Relaxed crystal structures

MgTi2VN4 (P2/c), relaxed in r2SCAN:
{"group": "P2/c", "cell": {"a": 9.909, "b": 3.004, "c": 5.194, "beta": 100.24}, "sites": [["Mg", "2e", 0, 0.2473, 0.25], ["Ti", "4g", 0.2557, 0.2614, 0.0018], ["V", "2f", 0.5, 0.7862, 0.25], ["N", "4g", 0.1381, 0.2513, 0.6301], ["N", "4g", 0.3759, 0.2628, 0.377]]}

LiTi2VN4 (R-3m), relaxed in r2SCAN:
{"group": "R-3m", "cell": {"a": 2.973, "c": 29.524}, "sites": [["V", "3a", 0, 0, 0], ["Li", "3b", 0, 0, 0.5], ["Ti", "6c", 0, 0, 0.2478], ["N", "6c", 0, 0, 0.3737], ["N", "6c", 0, 0, 0.1181]]}

TiVN2 (P2/c), relaxed in r2SCAN:
{"group": "P2/c", "cell": {"a": 5.101, "b": 2.993, "c": 5.169, "beta": 109.58}, "sites": [["Ti", "2e", 0, 0.2628, 0.25], ["V", "2f", 0.5, 0.7858, 0.25], ["N", "4g", 0.2456, 0.2605, 0.9972]]}

CaTi2VN4 (P2/c), relaxed in r2SCAN:
{"group": "P2/c", "cell": {"a": 10.358, "b": 3.061, "c": 5.291, "beta": 99.96}, "sites": [["Ca", "2e", 0, 0.2462, 0.25], ["Ti", "4g", 0.2687, 0.264, 0.0062], ["V", "2f", 0.5, 0.7863, 0.25], ["N", "4g", 0.1585, 0.2528, 0.6373], ["N", "4g", 0.383, 0.2625, 0.3793]]}

Ti2VN3 (P2/c), relaxed in r2SCAN:
{"group": "P2/c", "cell": {"a": 7.264, "b": 2.983, "c": 5.173, "beta": 89.99}, "sites": [["Ti", "4g", 0.1702, 0.2541, 0.4202], ["V", "2f", 0.5, 0.782, 0.25], ["N", "4g", 0.3332, 0.261, 0.0827], ["N", "2e", 0, 0.7534, 0.25]]}

TiVN2 (C2/c), relaxed in r2SCAN:
{"group": "C2/c", "cell": {"a": 9.758, "b": 2.993, "c": 5.17, "beta": 100.56}, "sites": [["Ti", "4c", 0.25, 0.25, 0], ["V", "4e", 0, 0.2814, 0.25], ["N", "8f", 0.3729, 0.2626, 0.3756]]}

Li2Ti3VN6 (C2/m), relaxed in PBEsol:
{"group": "C2/m", "cell": {"a": 5.102, "b": 8.822, "c": 5.009, "beta": 109.76}, "sites": [["Li", "4g", 0, 0.1651, 0], ["V", "2b", 0, 0.5, 0], ["Ti", "2c", 0, 0, 0.5], ["Ti", "4h", 0, 0.3305, 0.5], ["N", "4i", 0.269, 0, 0.2554], ["N", "8j", 0.2446, 0.3411, 0.2567]]}

Mg2Ti3VN6 (P2/c), relaxed in r2SCAN:
{"group": "P2/c", "cell": {"a": 14.728, "b": 3.006, "c": 5.2, "beta": 90.12}, "sites": [["Mg", "4g", 0.1688, 0.2486, 0.4176], ["Ti", "2e", 0, 0.7493, 0.25], ["Ti", "4g", 0.3383, 0.2613, 0.0837], ["V", "2f", 0.5, 0.7856, 0.25], ["N", "4g", 0.0778, 0.2503, 0.0838], ["N", "4g", 0.2607, 0.2512, 0.7515], ["N", "4g", 0.418, 0.2626, 0.4186]]}

ZnTi3V2N6 (Pc), relaxed in r2SCAN:
{"group": "Pc", "cell": {"a": 14.913, "b": 3.015, "c": 5.212, "beta": 96.91}, "sites": [["Zn", "2a", 0, 0.2485, 0], ["Ti", "2a", 0.1602, 0.261, 0.7202], ["Ti", "2a", 0.482, 0.2628, 0.1598], ["Ti", "2a", 0.8052, 0.2609, 0.6004], ["V", "2a", 0.3155, 0.2171, 0.4408], ["V", "2a", 0.6393, 0.2166, 0.8785], ["N", "2a", 0.0777, 0.2505, 0.3603], ["N", "2a", 0.2363, 0.2616, 0.0808], ["N", "2a", 0.3994, 0.2598, 0.7991], ["N", "2a", 0.5578, 0.2595, 0.519], ["N", "2a", 0.7207, 0.2642, 0.2374], ["N", "2a", 0.8723, 0.2497, 0.9561]]}

TiVN2 (Pmmn), relaxed in r2SCAN:
{"group": "Pmmn", "origin": 2, "cell": {"a": 2.983, "b": 4.192, "c": 5.944}, "sites": [["V", "2a", 0.25, 0.25, 0.1341], ["Ti", "2a", 0.25, 0.25, 0.6363], ["N", "2b", 0.25, 0.75, 0.1222], ["N", "2b", 0.25, 0.75, 0.6161]]}
